Relaxed structures: monolayer WSSe (Se side down) on Pb(100)

The learned potential PET-MAD placed the sheet on the contact. DFT then relaxed the sheet and the contact's outer planes.

The sheet on a slab of the contact (Pb60S20Se20W20), relaxed in r2SCAN+rVV10:
120
Lattice="0 11.1994 0 -16.165 -5.5997 0 0 0 28.2542" pbc="T T F"
Pb -15.087 -3.36 7.081
Pb -11.854 -2.24 7.081
Pb -8.621 -1.12 7.081
Pb -5.388 0 7.081
Pb -12.932 1.12 7.081
Pb -2.155 1.12 7.081
Pb -9.699 2.24 7.081
Pb -6.466 3.36 7.081
Pb -14.01 4.48 7.081
Pb -3.233 4.48 7.081
Pb -10.777 5.6 7.081
Pb 0 5.6 7.081
Pb -7.544 6.72 7.081
Pb -4.311 7.84 7.081
Pb -1.078 8.96 7.081
Pb -12.932 -4.48 9.406
Pb -9.699 -3.36 9.406
Pb -6.466 -2.24 9.406
Pb -14.01 -1.12 9.406
Pb -3.233 -1.12 9.406
Pb -10.777 0 9.406
Pb 0 0 9.406
Pb -7.544 1.12 9.406
Pb -15.087 2.24 9.406
Pb -4.311 2.24 9.406
Pb -11.854 3.36 9.406
Pb -1.078 3.36 9.406
Pb -8.621 4.48 9.406
Pb -5.388 5.6 9.406
Pb -2.155 6.72 9.406
Pb -15.087 -3.36 12.148
Pb -11.854 -2.24 12.148
Pb -8.621 -1.12 12.148
Pb -5.388 0 12.148
Pb -12.932 1.12 12.148
Pb -2.155 1.12 12.148
Pb -9.699 2.24 12.148
Pb -6.466 3.36 12.148
Pb -14.01 4.48 12.148
Pb -3.233 4.48 12.148
Pb -10.777 5.6 12.148
Pb 0 5.6 12.148
Pb -7.544 6.72 12.148
Pb -4.311 7.84 12.148
Pb -1.078 8.96 12.148
Pb -16.154 -5.588 14.47
Pb -12.936 -4.469 14.504
Pb -14.013 -1.127 14.5
Pb -10.787 -0.003 14.475
Pb -7.549 1.121 14.492
Pb -15.085 2.219 14.473
Pb -4.308 2.24 14.486
Pb -11.856 3.383 14.483
Pb -1.066 3.368 14.494
Pb -8.633 4.479 14.504
Pb -5.389 5.591 14.49
Pb -2.151 6.716 14.495
Pb -9.714 7.829 14.495
Pb -6.468 8.951 14.485
Pb -3.232 10.07 14.487
Se -15.108 -2.875 18.001
Se -11.874 -2.868 18.004
Se -8.637 -2.867 18.015
Se -13.485 -0.064 18.015
Se -10.253 -0.071 18.029
Se -7.024 -0.074 18.019
Se -3.795 -0.067 18.019
Se -0.566 -0.074 18.026
Se -15.107 2.734 18.03
Se -11.876 2.722 18.028
Se -8.646 2.725 18.013
Se -5.416 2.73 18.013
Se -2.18 2.724 18.011
Se -13.496 5.52 18.012
Se -10.263 5.527 18.003
Se -7.028 5.53 18.007
Se -3.79 5.528 18.006
Se -0.555 5.531 18.003
Se -5.404 8.329 18.014
Se -2.172 8.333 18.014
W -15.108 -4.738 19.715
W -13.492 -1.938 19.708
W -10.257 -1.941 19.718
W -7.021 -1.94 19.72
W -15.107 0.861 19.718
W -11.872 0.859 19.729
W -8.638 0.862 19.724
W -5.41 0.864 19.719
W -2.179 0.864 19.722
W -13.49 3.662 19.728
W -10.258 3.663 19.717
W -7.029 3.665 19.713
W -3.794 3.663 19.712
W -0.559 3.661 19.706
W -11.877 6.462 19.708
W -8.644 6.462 19.709
W -5.407 6.46 19.711
W -2.174 6.461 19.71
W -3.79 9.262 19.718
W -0.561 9.261 19.727
S -15.109 -2.869 21.238
S -11.879 -2.873 21.24
S -8.641 -2.876 21.246
S -13.494 -0.078 21.248
S -8.641 2.733 21.248
S -5.411 2.734 21.244
S -2.176 2.734 21.243
S -13.49 5.534 21.247
S -10.261 5.533 21.24
S -7.027 5.531 21.241
S -3.791 5.528 21.24
S -0.561 5.524 21.24
S -5.406 8.323 21.246
S -2.178 8.323 21.248
S -10.254 -0.077 21.254
S -7.022 -0.073 21.252
S -3.795 -0.07 21.25
S -0.56 -0.067 21.252
S -15.109 2.725 21.255
S -11.871 2.729 21.255

The sheet on a slab of the contact (Pb75S20Se20W20), relaxed in r2SCAN+rVV10:
135
Lattice="0 11.1994 0 -16.165 -5.5997 0 0 0 30.7052" pbc="T T F"
Pb -12.932 -4.48 7.146
Pb -9.699 -3.36 7.146
Pb -6.466 -2.24 7.146
Pb -14.01 -1.12 7.146
Pb -3.233 -1.12 7.146
Pb -10.777 0 7.146
Pb 0 0 7.146
Pb -7.544 1.12 7.146
Pb -15.087 2.24 7.146
Pb -4.311 2.24 7.146
Pb -11.854 3.36 7.146
Pb -1.078 3.36 7.146
Pb -8.621 4.48 7.146
Pb -5.388 5.6 7.146
Pb -2.155 6.72 7.146
Pb -15.087 -3.36 9.5
Pb -11.854 -2.24 9.5
Pb -8.621 -1.12 9.5
Pb -5.388 0 9.5
Pb -12.932 1.12 9.5
Pb -2.155 1.12 9.5
Pb -9.699 2.24 9.5
Pb -6.466 3.36 9.5
Pb -14.01 4.48 9.5
Pb -3.233 4.48 9.5
Pb -10.777 5.6 9.5
Pb 0 5.6 9.5
Pb -7.544 6.72 9.5
Pb -4.311 7.84 9.5
Pb -1.078 8.96 9.5
Pb -12.932 -4.48 12.086
Pb -9.699 -3.36 12.086
Pb -6.466 -2.24 12.086
Pb -14.01 -1.12 12.086
Pb -3.233 -1.12 12.086
Pb -10.777 0 12.086
Pb 0 0 12.086
Pb -7.544 1.12 12.086
Pb -15.087 2.24 12.086
Pb -4.311 2.24 12.086
Pb -11.854 3.36 12.086
Pb -1.078 3.36 12.086
Pb -8.621 4.48 12.086
Pb -5.388 5.6 12.086
Pb -2.155 6.72 12.086
Pb -15.087 -3.36 14.623
Pb -11.854 -2.24 14.623
Pb -8.621 -1.12 14.623
Pb -5.388 0 14.623
Pb -12.932 1.12 14.623
Pb -2.155 1.12 14.623
Pb -9.699 2.24 14.623
Pb -6.466 3.36 14.623
Pb -14.01 4.48 14.623
Pb -3.233 4.48 14.623
Pb -10.777 5.6 14.623
Pb 0 5.6 14.623
Pb -7.544 6.72 14.623
Pb -4.311 7.84 14.623
Pb -1.078 8.96 14.623
Pb -16.154 -5.594 17.003
Pb -12.939 -4.468 17.022
Pb -14.012 -1.12 17.017
Pb -10.778 -0.008 17
Pb -7.549 1.129 17.013
Pb -15.078 2.238 17.004
Pb -4.311 2.235 17.013
Pb -11.854 3.37 17.008
Pb -1.07 3.364 17.01
Pb -8.64 4.481 17.027
Pb -5.391 5.585 17.007
Pb -2.143 6.721 17.01
Pb -9.713 7.825 17.017
Pb -6.463 8.956 17.002
Pb -3.223 10.08 17.009
Se -15.109 -2.869 20.424
Se -11.876 -2.865 20.426
Se -8.641 -2.864 20.435
Se -13.49 -0.062 20.438
Se -10.257 -0.067 20.448
Se -7.027 -0.069 20.437
Se -3.797 -0.065 20.436
Se -0.565 -0.069 20.445
Se -15.109 2.736 20.448
Se -11.878 2.728 20.447
Se -8.647 2.73 20.431
Se -5.416 2.734 20.431
Se -2.18 2.73 20.431
Se -13.496 5.527 20.434
Se -10.263 5.532 20.425
Se -7.029 5.534 20.427
Se -3.792 5.532 20.427
Se -0.558 5.534 20.426
Se -5.407 8.332 20.434
Se -2.175 8.335 20.433
W -15.109 -4.732 22.136
W -13.494 -1.935 22.132
W -10.26 -1.937 22.139
W -7.024 -1.935 22.139
W -15.11 0.864 22.139
W -11.875 0.864 22.147
W -8.64 0.867 22.142
W -5.412 0.868 22.137
W -2.18 0.868 22.139
W -13.492 3.667 22.146
W -10.259 3.668 22.137
W -7.03 3.668 22.132
W -3.795 3.667 22.132
W -0.561 3.666 22.13
W -11.878 6.467 22.131
W -8.645 6.466 22.131
W -5.41 6.464 22.132
W -2.176 6.465 22.132
W -3.793 9.266 22.137
W -0.563 9.265 22.144
S -15.111 -2.865 23.662
S -11.879 -2.869 23.663
S -8.642 -2.871 23.666
S -13.495 -0.072 23.67
S -10.256 -0.071 23.673
S -7.024 -0.068 23.67
S -3.796 -0.066 23.668
S -0.562 -0.064 23.67
S -15.111 2.731 23.673
S -11.873 2.734 23.674
S -8.642 2.736 23.667
S -5.413 2.737 23.663
S -2.178 2.737 23.663
S -13.492 5.537 23.668
S -10.261 5.536 23.663
S -7.028 5.534 23.661
S -3.794 5.532 23.662
S -0.563 5.529 23.663
S -5.408 8.329 23.666
S -2.18 8.329 23.668
